Relaxed point defects in CaAl2P2 (P63/mmc)

Each is one defect in a periodic cell, named by the atoms that it adds and removes. Nearby atoms may have rearranged, and its site needn't be the most stable one. Unless it was free, the lattice is the bulk crystal's, which may come from another functional.

One interstitial H atom (Al28Ca14HP28), relaxed in r2SCAN with the lattice free:
71
Lattice="7.679 6.6502 0 1.9197 -9.9753 0 0 0 -16.7861" pbc="T T T"
Ca 1.906 -3.329 -16.767
Ca 5.747 -3.32 -16.776
Ca 7.659 0.011 -16.767
Ca 5.755 3.334 -16.767
Ca 3.828 -6.62 -16.745
Ca 9.564 -3.331 -16.745
Ca 3.848 -0.008 -16.745
P 1.904 -5.538 -14.872
P 5.75 -5.535 -14.876
P 3.827 -2.215 -14.876
P 7.663 -2.209 -14.876
P 1.907 1.114 -14.882
P 5.747 1.116 -14.872
P 7.668 4.437 -14.872
Al 1.907 -7.756 -13.882
Al 3.828 -4.429 -13.882
Al 7.667 -4.426 -13.882
Al 1.91 -1.101 -13.882
Al 5.745 -1.104 -13.882
Al 3.824 2.223 -13.882
Al 7.666 2.222 -13.88
Al 1.907 -7.756 -11.295
Al 3.828 -4.429 -11.296
Al 7.667 -4.426 -11.296
Al 1.91 -1.101 -11.295
Al 5.745 -1.104 -11.296
Al 3.824 2.223 -11.295
Al 7.666 2.222 -11.297
P 1.904 -5.538 -10.305
P 5.75 -5.535 -10.301
P 3.827 -2.215 -10.301
P 7.663 -2.209 -10.301
P 1.907 1.114 -10.295
P 5.747 1.116 -10.305
P 7.668 4.437 -10.305
Ca 3.828 -6.62 -8.432
Ca 1.906 -3.329 -8.411
Ca 5.747 -3.32 -8.401
Ca 9.564 -3.331 -8.432
Ca 3.848 -0.008 -8.432
Ca 7.659 0.011 -8.411
Ca 5.755 3.334 -8.411
P 1.881 -7.737 -6.5
P 3.826 -4.424 -6.496
P 7.663 -4.431 -6.496
P 1.906 -1.134 -6.5
P 5.751 -1.105 -6.496
P 3.854 2.236 -6.5
P 7.666 2.222 -6.497
Al 1.907 1.114 -5.841
Al 1.909 -5.512 -5.492
Al 5.741 -5.517 -5.492
Al 3.847 -2.217 -5.492
Al 7.652 -2.226 -5.492
Al 5.767 1.1 -5.492
Al 7.644 4.428 -5.492
H 1.907 1.114 -4.196
Al 1.909 -5.512 -2.9
Al 5.741 -5.517 -2.899
Al 3.847 -2.217 -2.899
Al 7.652 -2.226 -2.899
Al 5.767 1.1 -2.9
Al 7.644 4.428 -2.9
Al 1.907 1.114 -2.55
P 1.881 -7.737 -1.891
P 3.826 -4.424 -1.895
P 7.663 -4.431 -1.895
P 1.906 -1.134 -1.891
P 5.751 -1.105 -1.895
P 3.854 2.236 -1.891
P 7.666 2.222 -1.894
